Relaxed structures: amorphous SiO2/HfO2 with an oxide layer of 50% Al and 50% Pr

Each slab has the added oxide between SiO2 below and HfO2 above. Learned potentials melted, quenched and relaxed it. DFT then relaxed only its middle, for up to 12 steps.

A slab (Al4Hf24O108Pr4Si24), relaxed in r2SCAN:
164
Lattice="10.5 0 0 0 10.5 0 0 0 29" pbc="T T F"
O 7.487 4.775 5.18
O 4.785 4.361 5.29
O 6.222 2.207 5.452
O 2.153 3.563 5.649
O 9.976 4.324 5.614
O 9.567 6.902 5.645
Si 6.265 3.812 5.738
O 0.274 1.742 5.939
Si 8.825 5.439 5.943
O 1.538 8.068 5.865
O 9.984 9.557 6.034
O 6.051 10.086 6.012
O 8.296 1.01 6.106
Si 0.625 3.317 6.184
Si 3.409 4.463 6.172
O 2.889 5.972 6.194
O 4.306 8.141 6.269
Si 6.728 1.001 6.436
Si 10.488 8.053 6.383
Si 9.77 0.587 6.527
Si 2.859 7.511 6.634
Si 5.507 8.925 7.015
O 6.395 3.799 7.359
O 8.242 5.737 7.429
O 6.797 7.999 7.453
O 0.604 3.731 7.738
O 3.838 4.085 7.706
O 0.049 7.833 8.035
O 9.853 0.628 8.134
O 6.477 1.127 8.064
Si 7.15 6.618 8.247
O 2.609 7.785 8.218
O 4.895 9.647 8.334
Si 5.287 4.387 8.368
O 5.663 5.964 8.435
Si 5.446 0.474 9.107
Si 1.268 8.137 9.051
Si 0.936 3.322 9.305
Si 0.093 0.444 9.543
O 1.069 1.72 9.486
O 1.113 9.661 9.521
O 4.265 1.492 9.566
O 5.725 3.748 9.79
O 7.628 6.832 9.778
O 2.465 3.562 9.906
O 10.37 4.029 10.265
O 6.353 0.047 10.377
O 1.302 7.219 10.426
Si 3.36 2.39 10.612
O 9.605 0.484 10.777
Si 7.018 6.726 11.306
Si 5.542 4.122 11.359
O 5.697 5.732 11.451
O 2.734 1.21 11.561
O 4.162 3.345 11.692
O 6.496 8.214 11.698
Si 6.336 9.811 11.805
Si 1.718 7.744 11.93
O 2.634 9.04 11.864
Pr 10.235 5.391 12.027
O 8.176 6.129 12.214
O 6.576 3.422 12.435
O 4.834 10.111 12.428
Si 3.244 10.44 12.409
Pr 8.997 1.579 12.614
O 2.396 6.411 12.654
O 0.322 7.979 12.68
O 7.263 10.478 12.925
O 10.357 3.489 13.398
O 10.429 0.179 13.725
O 2.915 0.19 13.952
Si 6.194 3.196 14.05
Al 10.373 8.895 14.125
O 5.186 1.97 14.338
Si 2.516 6.021 14.278
O 2.404 4.422 14.52
Al 1.363 0.453 14.73
O 7.673 2.857 14.657
Al 0.879 3.547 14.807
O 5.398 4.431 14.759
O 8.951 8.235 14.757
Pr 5.549 10.227 14.895
O 1.283 6.788 14.976
O 3.784 6.678 15.085
O 1.092 9.326 15.399
O 1.523 2.027 15.451
O 6.524 7.779 15.602
Si 7.994 8.429 16.014
Pr 3.789 2.837 16.139
O 10.439 4.341 16.082
Hf 5.658 6.049 16.098
O 3.869 9.347 16.232
O 7.564 10.03 16.171
Hf 8.547 3.699 16.331
Hf 2.38 8.016 16.279
O 7.38 5.21 16.385
O 5.242 1.045 16.991
O 8.646 7.977 17.405
O 8.298 2.041 17.478
O 4.816 4.246 17.694
O 2.106 6.538 17.716
O 4.813 6.711 17.804
O 2.052 9.188 17.939
Hf 7.065 0.391 17.982
O 2.088 4.065 17.951
Hf 0.394 5.225 18.1
Hf 3.804 10.3 18.107
O 9.064 4.348 18.232
Al 3.493 5.473 18.535
O 5.613 9.442 18.456
O 3.255 1.666 18.648
O 0.043 6.897 19.164
O 0.044 1.897 19.353
Hf 8.763 2.804 19.442
Hf 8.886 8.18 19.419
O 8.003 9.975 19.442
O 6.76 1.805 19.452
Hf 5.483 3.322 19.481
Hf 1.784 2.78 19.553
Hf 5.256 7.784 19.555
Hf 1.744 8.048 19.567
O 7.121 7.291 19.77
O 0.43 4.377 19.95
O 3.449 6.76 19.872
O 3.643 4.178 19.987
O 7.078 4.282 19.977
O 0.173 9.275 20.047
O 3.592 9.414 19.966
O 1.898 3.089 21.617
O 5.4 3.086 21.615
O 8.895 3.088 21.614
O 1.902 8.339 21.621
O 5.396 8.337 21.614
O 8.897 8.337 21.617
O 1.898 0.367 21.813
O 5.396 0.365 21.814
O 8.897 0.364 21.811
O 1.899 5.617 21.811
O 5.398 5.614 21.809
O 8.898 5.616 21.811
Hf 0.147 4.504 22.099
Hf 3.648 4.502 22.097
Hf 7.147 4.502 22.098
Hf 0.147 9.754 22.102
Hf 3.647 9.752 22.103
Hf 7.146 9.752 22.099
Hf 1.898 1.84 23.201
Hf 5.397 1.84 23.202
Hf 8.896 1.84 23.199
Hf 1.9 7.088 23.203
Hf 5.398 7.089 23.199
Hf 8.898 7.089 23.202
O 0.147 0.695 23.626
O 3.646 0.693 23.628
O 7.148 0.694 23.624
O 0.145 3.136 23.573
O 3.649 3.135 23.573
O 7.148 3.136 23.575
O 0.149 5.943 23.626
O 3.649 5.941 23.624
O 7.148 5.943 23.623
O 0.147 8.385 23.577
O 3.651 8.384 23.579
O 7.145 8.385 23.574

A slab (Al4Hf24O108Pr4Si24), relaxed in r2SCAN:
164
Lattice="10.5 0 0 0 10.5 0 0 0 29" pbc="T T F"
O 8.751 1.072 5.222
O 0.899 1.515 5.338
O 9.747 3.645 5.429
O 7.981 8.925 5.499
O 6.188 0.344 5.699
O 9.071 6.394 5.706
O 3.649 1.097 5.753
Si 9.928 2.061 5.809
Si 7.746 10.481 5.939
O 7.373 4.471 6.078
Si 8.949 4.845 6.211
Si 2.13 1.106 6.337
Si 8.864 7.868 6.381
O 10.311 8.581 6.46
Si 5.07 1.144 6.552
O 5.533 2.681 6.718
O 1.906 10.106 6.913
Si 6.373 3.944 7.229
O 9.815 1.931 7.438
O 8.029 0.079 7.545
O 2.064 2.247 7.47
O 5.334 5.141 7.569
Si 0.784 9.171 7.597
O 9.45 4.824 7.768
O 8.181 7.773 7.866
O 4.922 0.519 8.052
O 1.421 7.861 8.282
Si 9.256 0.728 8.377
O 7.304 3.575 8.522
O 10.433 10.126 8.609
O 3.167 4.187 8.719
Si 4.35 5.271 8.838
Si 2.384 2.801 8.934
O 3.718 6.763 8.917
Si 8.484 4.59 9.075
Si 7.616 7.498 9.347
Si 2.144 6.997 9.381
O 1.202 5.688 9.478
O 7.689 5.911 9.49
Si 4.317 0.568 9.554
O 3.39 1.856 9.742
O 6.103 7.954 9.788
O 8.886 1.093 9.896
O 1.129 3.057 9.882
O 3.345 9.812 9.863
O 5.134 4.97 10.207
O 9.525 4.271 10.297
Si 0.646 4.506 10.397
O 8.539 8.211 10.447
O 5.487 0.663 10.665
O 1.982 7.806 10.762
Si 2.856 9.074 11.238
Si 9.121 0.631 11.428
Si 5.682 7.99 11.383
O 7.329 4.332 11.678
Si 5.861 4.966 11.653
O 4.186 8.372 11.818
O 1.146 4.829 11.916
O 10.176 6.896 11.853
Si 9.168 8.162 11.947
O 9.829 9.711 11.878
Si 6.185 0.3 12.073
O 7.689 0.958 12.111
O 6.024 6.579 12.092
O 6.505 9.206 12.076
O 10.155 1.559 12.247
O 2.136 10.028 12.302
O 4.976 4.17 12.713
Si 0.542 6.037 12.903
Pr 8.784 3.435 13.04
Al 0.817 0.401 13.107
O 8.416 7.973 13.311
O 5.466 0.748 13.423
O 1.621 7.069 13.57
O 1.65 1.771 13.847
O 10.32 5.076 13.996
O 7.081 2.714 14.315
Al 5.647 3.795 14.274
O 0.536 9.49 14.55
Si 1.602 8.177 14.811
Pr 3.433 0.697 14.889
Pr 1.837 3.849 15.045
Pr 6.923 7.532 14.965
O 6.421 5.173 15.094
O 3.005 8.898 15.13
O 8.701 0.34 15.176
Hf 6.789 0.83 15.24
O 4.112 4.058 15.197
O 5.83 9.583 15.525
O 5.21 1.859 15.949
Al 9.744 9.681 15.938
O 1.094 7.292 16.044
O 4.776 7.043 16.093
O 1.989 2.154 16.381
O 8.79 8.189 16.37
Hf 5.045 5.201 16.618
Hf 4.274 8.766 17.01
O 3.642 0.213 17.268
O 10.462 10.352 17.445
O 2.984 5.137 17.482
O 7.108 0.947 17.636
O 10.169 5.448 17.728
O 6.974 6.009 17.676
Hf 1.595 6.705 17.912
Hf 4.938 1.637 17.958
O 10.023 2.47 17.985
O 5.567 3.684 18.031
Hf 8.78 7.01 18.057
Hf 1.437 1.642 18.207
O 2.939 8.024 18.205
O 5.792 8.725 18.249
Al 8.47 1.797 18.438
O 3.342 2.453 18.749
O 0.132 7.815 18.733
O 8.096 3.301 19.26
Hf 10.048 4.208 19.297
Hf 6.709 4.801 19.321
O 8.357 8.574 19.266
Hf 6.809 9.906 19.331
Hf 3.106 4.341 19.402
Hf 10.226 9.629 19.352
O 1.286 3.245 19.502
O 8.625 0.579 19.734
O 5.325 0.73 19.739
O 1.283 0.363 19.76
O 4.865 5.492 19.817
O 1.554 5.698 19.76
O 8.535 5.78 19.812
O 3.221 4.531 21.465
O 6.722 4.532 21.463
O 10.229 4.538 21.468
O 3.223 9.783 21.461
O 6.727 9.781 21.461
O 10.221 9.788 21.463
O 3.224 1.809 21.657
O 6.726 1.808 21.657
O 10.224 1.816 21.654
O 3.224 7.058 21.659
O 6.726 7.058 21.658
O 10.226 7.064 21.657
Hf 1.472 0.697 21.943
Hf 4.974 0.695 21.945
Hf 8.476 0.696 21.946
Hf 4.974 5.945 21.948
Hf 8.476 5.947 21.947
Hf 1.474 5.945 21.952
Hf 3.223 3.28 23.048
Hf 6.725 3.28 23.046
Hf 10.225 3.282 23.049
Hf 3.225 8.531 23.045
Hf 6.726 8.531 23.046
Hf 10.225 8.534 23.047
O 1.474 4.575 23.428
O 4.973 4.573 23.421
O 8.472 4.574 23.418
O 1.473 9.826 23.416
O 4.974 9.824 23.417
O 8.473 9.825 23.421
O 1.472 2.132 23.472
O 4.975 2.132 23.471
O 8.476 2.133 23.474
O 1.474 7.385 23.475
O 4.975 7.383 23.472
O 8.476 7.383 23.474

A slab (Al4Hf24O108Pr4Si24), relaxed in r2SCAN:
164
Lattice="10.5 0 0 0 10.5 0 0 0 30" pbc="T T F"
O 8.5 3.417 5.362
O 6.526 1.433 5.88
Si 7.221 2.867 6.282
O 3.839 0.305 6.45
O 5.876 3.805 6.495
Si 5.399 0.698 6.847
Si 9.366 3.855 6.752
O 9.153 5.465 6.904
O 0.466 3.497 6.972
O 6.089 9.77 7.115
O 1.533 9.385 7.301
Si 2.679 0.043 7.598
O 8.234 2.994 7.634
O 3.312 3.668 7.595
O 7.688 7.738 7.692
O 1.906 1.447 7.83
Si 4.943 3.433 7.805
Si 1.785 3.06 7.897
O 5.182 1.82 8.037
Si 8.811 6.591 8.025
O 10.291 7.312 8.217
Si 6.584 8.789 8.282
Si 1.046 8.331 8.48
O 2.461 7.602 8.924
O 5.242 8.067 8.905
O 3.459 9.999 8.944
O 5.672 4.279 8.985
O 8.081 5.749 9.222
O 7.314 9.8 9.331
O 1.367 3.552 9.393
Si 3.756 8.474 9.476
O 0.505 9.265 9.694
Si 7.009 4.718 9.891
Pr 7.478 1.406 10.271
O 7.944 3.58 10.407
O 9.676 0.965 10.617
O 3.422 3.296 10.861
Si 10.281 10.039 10.868
Si 1.81 3.426 10.955
O 6.225 5.547 11.104
O 3.796 8.266 11.083
O 9.152 9 11.41
O 5.905 2.399 11.64
O 1.345 4.813 11.656
O 3.799 0.89 11.839
Si 4.365 2.419 11.865
O 1.27 2.296 12.04
O 6.888 7.97 12.03
O 0.863 10.144 12.11
Si 6.365 6.488 12.344
Si 3.547 7.722 12.551
Si 8.085 8.902 12.554
O 2.15 6.976 12.823
Si 0.949 1.008 12.962
O 4.863 6.81 13.04
Si 1.342 5.571 13.067
O 7.415 10.29 13.061
Al 3.778 0.295 13.408
O 3.945 3.001 13.368
O 10.269 5.841 13.468
O 7.434 5.946 13.508
O 3.454 9.021 13.562
O 10.07 1.193 13.832
O 8.881 8.139 13.816
O 2.118 0.561 14.095
Si 8.905 6.474 14.054
O 2.18 4.788 14.218
O 5.155 0.639 14.417
Si 6.654 0.05 14.522
Si 3.542 3.953 14.6
Al 2.174 9.141 14.959
O 7.619 1.331 15.107
O 4.826 4.796 15.125
Si 9.291 1.124 15.243
O 6.638 9.161 15.322
Pr 5.344 7.154 15.599
O 0.716 8.337 15.553
O 8.88 6.569 15.652
O 3.233 7.849 15.817
Al 9.474 8.393 15.848
O 3.247 2.971 15.88
O 9.354 10.203 16.007
O 9.983 2.32 16.135
O 2.366 10.072 16.485
Pr 6.212 3.249 16.554
Hf 3.056 1.33 16.93
O 8.469 4.365 17.019
O 6.15 5.851 17.319
Si 9.304 3.042 17.444
O 4.927 1.097 17.491
O 1.251 6.268 17.457
Hf 2.089 8.05 17.465
O 8.673 8.09 17.46
O 8.138 2.033 17.875
Hf 8.194 6.215 17.873
Pr 8.459 10.229 18.428
O 10.41 3.476 18.592
O 3.614 7.087 18.571
O 2.309 1.61 18.696
O 5.943 3.636 18.748
O 0.519 8.945 18.72
O 6.297 8.971 18.804
O 3.099 4.382 19.051
Hf 1.163 5.211 19.061
O 3.059 9.599 19.124
Hf 4.943 5.437 19.191
Hf 5.06 0.02 19.262
O 9.746 6.227 19.332
O 10.177 0.755 19.595
O 7.045 6.24 19.6
Al 1.419 0.084 19.71
O 6.87 0.826 19.846
Hf 6.507 2.686 20.442
Hf 3.041 2.768 20.448
O 1.575 6.712 20.396
Hf 10.356 7.907 20.354
O 4.605 1.545 20.484
Hf 10.272 2.495 20.542
Hf 6.568 7.929 20.5
Hf 3.228 7.98 20.473
O 8.482 8.768 20.715
O 4.832 6.726 20.754
O 8.406 3.37 20.861
O 1.231 3.963 20.89
O 1.574 1.425 20.988
O 4.891 4.042 20.974
O 1.407 9.228 21.022
O 4.91 9.253 20.986
O 3.144 2.752 22.619
O 6.641 2.755 22.622
O 10.147 2.759 22.618
O 3.146 8.003 22.61
O 6.645 8.007 22.615
O 10.145 8.009 22.619
O 3.147 0.03 22.813
O 6.647 0.035 22.808
O 10.147 0.035 22.805
O 3.145 5.277 22.807
O 6.647 5.282 22.809
O 10.144 5.286 22.816
Hf 1.392 4.167 23.101
Hf 4.895 4.163 23.101
Hf 8.396 4.169 23.103
Hf 1.396 9.417 23.097
Hf 4.897 9.417 23.097
Hf 8.397 9.418 23.097
Hf 3.146 1.501 24.204
Hf 6.647 1.5 24.203
Hf 10.147 1.502 24.199
Hf 3.147 6.751 24.194
Hf 6.647 6.753 24.198
Hf 10.146 6.756 24.204
O 1.395 0.352 24.626
O 4.899 0.354 24.625
O 8.397 0.352 24.625
O 1.392 2.794 24.576
O 4.891 2.796 24.579
O 8.398 2.794 24.573
O 1.398 5.605 24.627
O 4.896 5.604 24.621
O 8.394 5.606 24.632
O 1.398 8.046 24.57
O 4.895 8.046 24.569
O 8.395 8.048 24.571

A slab (Al4Hf24O108Pr4Si24), relaxed in r2SCAN:
164
Lattice="10.5 0 0 0 10.5 0 0 0 29" pbc="T T F"
O 1.021 2.878 5.33
O 8.848 3.365 5.31
O 9.662 0.844 5.46
O 3.728 3.622 5.495
O 1.872 5.429 5.517
O 8.555 5.945 5.54
O 8.934 8.699 5.457
O 5.6 1.878 5.798
Si 10.038 2.383 5.85
O 6.349 4.383 5.792
Si 2.183 3.877 5.925
Si 7.954 4.515 6.056
O 3.03 7.819 6.144
Si 5.149 3.364 6.244
Si 8.817 10.15 6.192
Si 9.135 7.288 6.259
O 4.617 9.996 6.312
O 7.244 10.468 6.309
O 0.26 7.228 6.436
Si 1.817 6.752 6.472
Si 5.798 0.552 6.689
Si 4.233 8.568 6.979
O 5.679 7.827 7.174
O 10.024 2.492 7.478
O 2.139 3.711 7.546
O 8.223 7.359 7.618
O 8.171 4.303 7.671
O 9.385 9.998 7.693
O 4.959 3.397 7.871
O 2.187 6.271 7.983
O 5.723 0.973 8.271
Si 6.803 7.678 8.343
Si 9.48 3.697 8.42
O 0.044 4.913 8.522
O 3.749 8.803 8.493
O 1.15 9.013 8.491
Si 1.66 4.864 8.579
Si 5.188 2.294 9.008
Si 10.202 9.527 8.975
O 6.507 6.35 9.198
O 6.887 8.964 9.315
Si 2.502 8.773 9.512
O 6.288 3.066 9.833
O 3.958 1.888 9.937
O 8.909 3.383 9.91
O 9.342 8.487 9.926
O 10.42 0.309 9.955
O 2.39 4.843 10.034
O 2.49 7.441 10.499
O 2.791 10.03 10.492
Si 7.878 8.807 10.615
Si 7.496 3.528 10.712
Si 6.311 6.259 10.787
Si 3.147 1.03 11.039
Si 3.084 5.979 11.003
O 4.718 6.114 10.97
O 1.716 1.781 11.17
Si 0.389 0.868 11.391
O 7.173 5.005 11.35
O 7.106 7.546 11.453
O 7.931 9.921 11.72
O 9.821 1.851 12.043
O 7.366 2.58 11.988
O 3.897 1.026 12.476
O 2.865 5.4 12.529
O 0.72 10.276 12.533
Si 8.598 2.273 12.961
O 9.051 3.712 13.615
O 5.328 6.476 13.771
Pr 7.345 9.139 13.8
O 7.942 1.155 13.954
O 2.923 7.917 14.074
Al 0.722 0.057 14.213
O 5.387 3.677 14.21
Hf 3.85 4.862 14.177
Pr 4.397 1.495 14.552
Pr 7.398 4.951 14.636
Si 4.461 7.569 14.608
O 0.364 8.787 14.74
O 8.219 7.22 14.769
O 5.203 8.971 14.833
O 10.429 1.389 14.911
O 2.845 3.314 15.123
Si 1.956 8.64 15.138
O 2.328 10.264 15.109
Pr 0.344 3.835 15.347
O 0.11 6.024 15.326
Al 9.774 7.507 15.538
Al 8.781 1.209 15.56
O 3.904 6.362 15.688
O 8.285 9.995 15.79
O 8.218 2.907 15.876
O 2.026 8.185 16.696
O 9.689 8.142 17.25
O 4.267 1.16 17.254
O 1.849 4.634 17.386
O 1.775 1.237 17.491
O 9.475 1.156 17.455
O 9.794 4.225 17.455
O 4.338 4.571 17.514
O 7.002 1.14 17.556
O 7.242 4.933 17.583
Hf 3.098 6.356 17.637
O 4.232 8.227 17.64
O 7.179 7.954 17.745
Hf 2.969 9.985 17.692
Hf 2.945 2.93 17.782
Hf 8.092 9.844 17.778
Hf 8.158 2.962 17.868
Al 7.871 6.426 18.337
O 1.429 6.564 18.906
O 1.402 9.748 18.945
Hf 0.31 1.177 18.956
Hf 5.54 1.162 18.971
Hf 0.403 4.673 18.967
Hf 0.185 8.131 18.967
Hf 5.586 4.67 19.065
Hf 5.582 8.146 19.086
O 1.456 2.941 19.238
O 6.62 2.948 19.251
O 6.585 9.894 19.257
O 4.111 2.823 19.44
O 4.095 6.339 19.425
O 9.339 6.368 19.359
O 9.38 9.842 19.416
O 4.047 10.064 19.422
O 9.419 2.813 19.511
O 6.602 6.382 19.569
O 5.247 1.137 21.131
O 10.494 1.134 21.112
O 5.244 4.636 21.131
O 10.494 4.629 21.116
O 5.247 8.131 21.13
O 10.494 8.135 21.114
O 2.719 1.133 21.319
O 7.965 1.13 21.315
O 2.72 4.63 21.321
O 7.965 4.632 21.309
O 2.721 8.135 21.32
O 7.966 8.13 21.306
Hf 3.837 2.881 21.617
Hf 9.083 2.882 21.594
Hf 3.837 6.383 21.614
Hf 9.085 6.381 21.593
Hf 3.835 9.884 21.613
Hf 9.083 9.881 21.593
Hf 1.242 1.131 22.702
Hf 6.501 1.129 22.713
Hf 1.246 4.628 22.703
Hf 6.502 4.631 22.71
Hf 1.246 8.132 22.701
Hf 6.503 8.129 22.708
O 2.394 2.879 23.138
O 5.207 2.885 23.09
O 7.65 2.882 23.126
O 10.452 2.881 23.069
O 2.392 6.381 23.13
O 5.206 6.383 23.09
O 7.651 6.381 23.124
O 10.453 6.382 23.068
O 2.391 9.882 23.134
O 5.206 9.884 23.085
O 7.649 9.875 23.127
O 10.45 9.887 23.067

A slab (Al4Hf24O108Pr4Si24), relaxed in r2SCAN:
164
Lattice="10.5 0 0 0 10.5 0 0 0 29" pbc="T T F"
O 0.058 4.29 5.16
O 0.013 8.662 5.152
O 8.322 10.027 5.231
O 9.067 2.102 5.269
O 1.52 6.485 5.403
O 8.272 7.332 5.426
O 2.605 4.09 5.526
O 2.578 8.879 5.492
O 6.614 1.457 5.55
O 8.034 4.657 5.623
Si 9.26 3.594 5.829
Si 9.034 8.709 5.802
Si 8.101 0.973 5.905
Si 1.323 4.971 5.9
Si 1.286 8.006 5.881
O 4.821 10.1 5.916
O 4.25 2.17 6.01
O 4.728 7.453 6.046
O 4.949 4.838 6.348
Si 3.943 8.838 6.342
Si 5.319 1.043 6.405
Si 3.852 3.66 6.438
Si 8.076 6.075 6.43
Si 5.199 6.271 7.052
O 6.773 6.34 7.314
O 9.481 3.463 7.447
O 9.126 8.83 7.426
O 8.233 0.871 7.528
O 1.112 4.947 7.528
O 9.29 6.03 7.511
O 1.049 8.034 7.493
O 3.565 8.89 7.921
O 5.707 0.946 7.996
O 3.523 3.583 7.998
Si 10.117 4.784 8.15
Si 10.39 8.672 8.429
O 4.507 6.543 8.5
Si 7.152 0.854 8.747
O 1.491 1.993 8.775
O 0.214 10.205 8.793
Si 3.889 7.907 9.165
Si 2.769 2.951 9.253
O 7.531 2.178 9.635
Si 0.768 0.866 9.723
O 9.955 4.735 9.726
O 9.979 7.837 9.729
O 7.32 10.111 9.762
O 2.486 8.002 10.016
O 2.117 4.178 10.104
O 5.019 8.397 10.209
O 3.857 2.257 10.284
O 10.061 1.635 10.517
O 1.748 0.092 10.781
Si 8.576 2.176 10.873
Si 2.117 9.042 11.233
Si 9.8 7.946 11.332
Al 9.568 4.912 11.39
Si 7.488 10.036 11.377
Si 2.013 4.389 11.678
O 8.71 9.073 11.748
O 8.521 3.523 11.752
Si 4.96 8.588 11.836
O 7.902 1.051 11.912
Si 4.161 2.564 11.879
O 9.288 6.548 11.921
O 0.749 8.442 11.908
O 3.45 9.17 12.143
O 6.12 9.717 12.131
O 5.216 3.746 12.22
O 2.721 5.691 12.258
O 2.616 3.037 12.39
O 0.548 4.654 12.358
O 5.346 7.299 12.662
O 4.461 1.409 12.956
Pr 6.744 2.416 13.69
Al 1.404 5.908 13.653
Pr 4.483 5.66 13.879
O 2.219 7.443 13.937
Pr 2.802 2.016 14.703
O 2.39 4.74 14.713
O 8.152 3.839 14.933
O 0.11 5.868 14.905
O 4.833 3.227 15.027
O 8.081 1.035 15.203
Si 2.665 8.214 15.263
O 2.849 9.875 15.283
O 4.119 7.495 15.606
Pr 8.453 6.065 15.744
O 0.585 2.917 15.827
O 7.298 8.261 15.887
O 5.886 5.546 16.228
Hf 9.076 2.607 16.277
Hf 1.124 4.789 16.301
Hf 8.492 9.906 16.337
O 1.524 7.948 16.368
O 10.125 0.631 16.718
O 3.432 1.513 16.939
Hf 5.225 3.751 16.857
Al 3.354 10.259 16.943
O 6.854 2.608 17.032
Hf 5.687 7.552 16.97
O 9.623 4.654 17.244
O 9.588 8.394 17.323
O 4.88 9.457 17.267
O 3.165 4.117 17.393
O 1.455 5.954 17.937
O 7.765 6.385 18.074
O 7.949 10.407 18.148
Hf 0.971 7.996 18.276
O 2.595 9.35 18.279
O 8.997 2.461 18.409
Al 3.055 2.549 18.483
O 4.337 6.924 18.494
Hf 10.365 0.956 18.675
O 4.869 2.811 18.822
O 6.411 8.259 18.839
O 1.713 1.457 18.905
Hf 6.847 1.737 18.879
Hf 3.029 5.532 19.123
Hf 8.381 8.285 19.06
Hf 8.745 5.07 19.151
Hf 4.442 8.993 19.291
O 9.889 6.922 19.526
O 0.042 9.643 19.481
O 5.568 0.194 19.576
O 7.12 3.748 19.765
O 2.264 3.764 19.812
O 2.061 6.993 20.064
O 7.786 1.174 20.645
O 10.384 1.609 20.821
O 3.019 9.495 20.843
O 10.048 4.753 20.852
O 7.857 5.969 21.025
O 4.441 5.183 21.141
O 8.03 8.799 21.081
O 5.345 8.557 21.222
Hf 1.234 0.006 21.422
Hf 0.948 3.352 21.387
Hf 5.932 3.664 21.408
Hf 6.374 10.403 21.49
O 5.238 1.742 21.562
Hf 0.84 6.613 21.644
O 0.382 8.582 21.758
O 2.261 1.902 21.914
Hf 6.512 7.086 22.169
Hf 8.932 1.588 22.332
O 1.876 4.808 22.393
O 7.565 3.083 22.454
Hf 8.721 4.896 22.55
Hf 3.72 8.722 22.625
Hf 9.105 8.866 22.791
O 10.253 0.138 22.943
O 6.442 5.159 22.856
O 2.424 7.136 22.851
O 7.754 0.044 22.998
Hf 3.847 1.493 22.995
O 10.028 3.276 22.975
Hf 3.73 5.396 22.956
O 9.804 6.555 23.035
O 5.038 10.303 23.116
O 2.525 10.285 23.155
O 4.809 7.109 23.389
O 4.178 3.443 23.47
O 7.571 7.844 23.562

A slab (Al4Hf24O108Pr4Si24), relaxed in r2SCAN:
164
Lattice="10.5 0 0 0 10.5 0 0 0 29" pbc="T T F"
O 4.976 3.59 5.319
O 7.311 4.863 5.37
O 5.118 6.359 5.379
O 6.064 8.851 5.431
O 5.819 0.955 5.52
O 8.697 2.614 5.625
O 8.28 0.032 5.651
O 0.345 1.408 5.697
O 3.318 1.573 5.797
Si 5.746 4.946 5.835
O 3.46 8.271 6.034
Si 4.845 2.131 6.071
O 9.864 5.05 6.128
Si 5.002 7.804 6.109
Si 6.719 10.214 6.056
Si 9.296 1.217 6.201
Si 8.514 4.124 6.183
Si 1.825 1.175 6.375
O 1.703 10.051 6.38
O 1.164 7.209 6.586
Si 2.095 8.552 6.861
Si 0.31 5.913 7.16
O 5.679 4.941 7.468
O 5.481 2.404 7.581
O 1.847 2.175 7.663
O 7.958 3.794 7.679
O 5.318 7.782 7.709
O 6.62 9.999 7.693
O 9.252 0.925 7.83
O 1.253 4.799 7.892
Si 6.4 3.652 8.152
O 9.771 6.56 8.185
O 2.117 8.838 8.459
Si 1.799 3.466 8.641
Si 5.643 9.071 8.642
O 8.858 8.914 8.859
O 4.357 10.012 8.96
Si 8.986 0.057 9.198
O 3.279 3.888 9.263
Si 8.942 7.368 9.292
O 7.522 6.553 9.508
Si 2.913 9.628 9.589
O 6.376 3.639 9.731
O 4.724 6.088 9.812
O 2.359 0.575 9.95
O 0.987 2.836 9.938
O 7.727 0.585 9.998
O 6.014 8.479 10.089
O 10.305 0.386 10.18
Si 6.097 6.86 10.231
Si 3.845 4.855 10.441
Si 1.065 1.329 10.567
O 9.679 7.391 10.732
O 2.772 8.602 10.875
O 2.495 5.304 11.249
Pr 7.314 2.352 11.304
O 4.765 4.337 11.718
O 6.104 6.685 11.861
O 9.289 3.204 11.961
O 1.497 1.303 12.177
Si 9.521 8.009 12.219
Si 2.116 8.385 12.338
O 8.577 9.366 12.358
Si 5.753 5.259 12.643
O 0.54 8.556 12.551
O 7.103 4.438 12.763
Si 2.179 5.389 12.85
Hf 9.088 4.791 13.055
O 0.616 5.104 13.124
O 8.95 6.852 13.14
O 2.634 7.024 13.086
O 6.62 0.611 13.231
O 2.89 9.565 13.194
Si 2.43 0.659 13.375
O 3.804 1.442 13.65
Si 7.811 10.054 13.605
O 2.885 4.403 13.896
Pr 5.017 8.197 13.943
O 5.199 5.858 14.021
Al 5.42 1.471 14.422
O 1.37 0.629 14.613
O 7.218 8.867 14.585
O 8.829 0.174 14.732
Pr 0.869 3.259 14.926
O 9.067 4.01 14.875
O 6.159 2.948 15.02
Al 10.457 0.111 15.548
O 5.337 0.543 15.845
Pr 4.105 5.02 15.954
O 4.747 7.772 15.992
Al 8.109 9.356 16.089
Hf 7.589 3.581 16.3
O 1.623 4.799 16.268
O 10.332 1.546 16.475
O 9.85 9.164 16.454
O 6.356 4.907 17.004
O 7.013 9.431 17.385
O 4.162 2.934 17.542
O 9.278 3.773 17.624
Hf 5.319 1.315 17.692
O 9.646 6.558 17.805
Hf 5.381 8.327 17.817
O 7.147 2.276 17.887
O 1.664 6.805 17.883
O 4.249 10.043 17.938
Hf 0.612 4.984 18.019
O 4.371 6.35 17.989
O 1.339 10.09 17.978
O 1.483 3.055 18.076
Hf 0.368 8.269 18.24
Hf 0.525 1.392 18.376
Al 5.825 5.431 18.702
O 6.713 7.055 18.752
Hf 3.155 3.101 19.394
Hf 8.427 3.2 19.392
Hf 8.497 6.504 19.456
Hf 3.02 6.649 19.478
Hf 2.978 10.035 19.492
O 7.215 4.761 19.588
O 2.01 4.894 19.555
O 4.624 1.433 19.729
O 9.636 1.562 19.746
O 2.061 1.336 19.758
O 9.653 8.197 19.808
O 4.444 8.319 19.792
O 1.86 8.366 19.765
O 4.569 4.758 19.862
O 9.779 4.813 19.869
O 3.339 3.09 21.532
O 8.59 3.086 21.532
O 3.341 6.583 21.527
O 8.588 6.588 21.527
O 3.338 10.099 21.524
O 8.587 10.098 21.523
O 0.614 3.088 21.731
O 5.864 3.085 21.721
O 0.611 6.585 21.724
O 5.862 6.581 21.728
O 0.612 10.089 21.721
O 5.861 10.084 21.724
Hf 4.745 1.335 22.013
Hf 9.995 1.338 22.016
Hf 4.746 4.832 22.018
Hf 9.998 4.835 22.019
Hf 4.751 8.333 22.014
Hf 9.999 8.338 22.011
Hf 2.082 3.086 23.118
Hf 7.329 3.082 23.114
Hf 2.084 6.585 23.11
Hf 7.334 6.582 23.113
Hf 2.083 10.09 23.108
Hf 7.334 10.087 23.11
O 0.93 1.335 23.542
O 3.372 1.338 23.486
O 6.178 1.335 23.539
O 8.621 1.335 23.488
O 0.933 4.839 23.545
O 3.374 4.837 23.491
O 6.181 4.83 23.543
O 8.621 4.837 23.487
O 0.937 8.338 23.533
O 3.375 8.339 23.48
O 6.187 8.333 23.539
O 8.626 8.339 23.48
